Relaxed structures: R-3c Al2O3(0001) on P-3m1 Mg3Sb2(0001)

1 cell of Al2O3(0001) on 1 of Mg3Sb2(0001), with [2-1-10] along [11-20]; the film is strained by −4.0% and −4.0% in the plane and +2.1% along its normal. The learned potential PET-MAD placed the film on the substrate, for up to three pairs of terminations. DFT then relaxed up to 6 Å on each side of the interface, with the rest of the substrate held and the rest of the film rigid, and the same atoms of each slab alone.

The interface (16 Al, 12 Mg, 24 O and 8 Sb atoms), relaxed in r2SCAN+rVV10:
60
Lattice="4.5591 0 0 -2.2795 3.9483 0 0 0 57.6" pbc="T T F"
Mg 2.278 1.322 6.595
Sb -0.002 2.638 7.306
Mg 0.008 0.003 9.043
Sb 2.28 1.315 10.631
Mg 0 2.632 11.637
Mg 2.28 1.316 13.555
Sb 0 2.632 14.56
Mg 0 0 16.198
Sb 2.28 1.316 17.835
Mg 0 2.632 18.84
Mg 2.28 1.316 20.758
Sb 0 2.632 21.763
Mg 0 0 23.401
Sb 2.28 1.316 25.038
Mg 0 2.632 26.044
Mg 2.28 1.316 27.961
Sb -0.002 2.634 28.957
Mg -2.266 3.938 30.614
Sb 2.3 1.301 32.133
Mg 0.024 2.623 33.629
Al 2.306 1.308 34.706
O 0.687 1.373 35.305
O -1.387 2.679 35.303
O 0.781 3.822 35.306
Al -2.253 3.941 36.238
Al 0.027 2.624 36.563
O -0.679 1.223 37.514
O 1.595 2.713 37.514
O -0.834 3.937 37.513
Al 2.307 1.308 38.409
Al -2.253 3.94 38.84
O 3.01 0.088 39.724
O 0.897 1.309 39.724
O 3.012 2.528 39.724
Al 0.027 2.624 40.612
Al 2.306 1.308 41.041
O -0.679 1.404 41.929
O 1.436 2.624 41.928
O -0.677 3.846 41.929
Al -2.253 3.94 42.815
Al 0.027 2.624 43.246
O 0.733 1.212 44.132
O -1.549 2.72 44.132
O 0.897 3.941 44.132
Al 2.307 1.308 45.02
Al -2.253 3.94 45.449
O 1.6 0.088 46.337
O 3.716 1.308 46.336
O 1.603 2.53 46.337
Al 0.027 2.624 47.227
Al 2.307 1.308 47.646
O 0.737 1.383 48.549
O -1.402 2.631 48.549
O 0.749 3.858 48.548
Al -2.252 3.94 49.571
Al 0.027 2.624 49.803
O -0.616 1.27 50.755
O 1.52 2.744 50.755
O -0.824 3.856 50.756
Al 2.306 1.308 51.038

The strained slab of R-3c Al2O3(0001) alone (16 Al and 24 O atoms), relaxed in r2SCAN+rVV10:
40
Lattice="4.5591 0 0 -2.2795 3.9483 0 0 0 30.24" pbc="T T F"
Al 2.306 1.309 7.127
O 0.668 1.345 7.393
O -1.403 2.71 7.393
O 0.815 3.821 7.393
Al -2.253 3.941 8.345
Al 0.027 2.625 8.578
O -0.682 1.233 9.599
O 1.587 2.708 9.599
O -0.825 3.935 9.599
Al 2.307 1.309 10.504
Al -2.253 3.941 10.926
O 3.01 0.089 11.814
O 0.897 1.31 11.814
O 3.012 2.529 11.814
Al 0.027 2.626 12.702
Al 2.306 1.309 13.131
O -0.679 1.405 14.019
O 1.436 2.625 14.018
O -0.677 3.847 14.019
Al -2.253 3.942 14.905
Al 0.027 2.626 15.336
O 0.733 1.213 16.222
O -1.549 2.721 16.222
O 0.897 3.942 16.222
Al 2.307 1.31 17.11
Al -2.253 3.942 17.539
O 1.6 0.089 18.427
O 3.716 1.309 18.426
O 1.603 2.531 18.427
Al 0.027 2.625 19.317
Al 2.307 1.309 19.736
O 0.737 1.384 20.639
O -1.402 2.632 20.639
O 0.749 3.859 20.638
Al -2.252 3.941 21.661
Al 0.027 2.625 21.893
O -0.616 1.271 22.845
O 1.521 2.746 22.844
O -0.824 3.857 22.846
Al 2.306 1.309 23.128
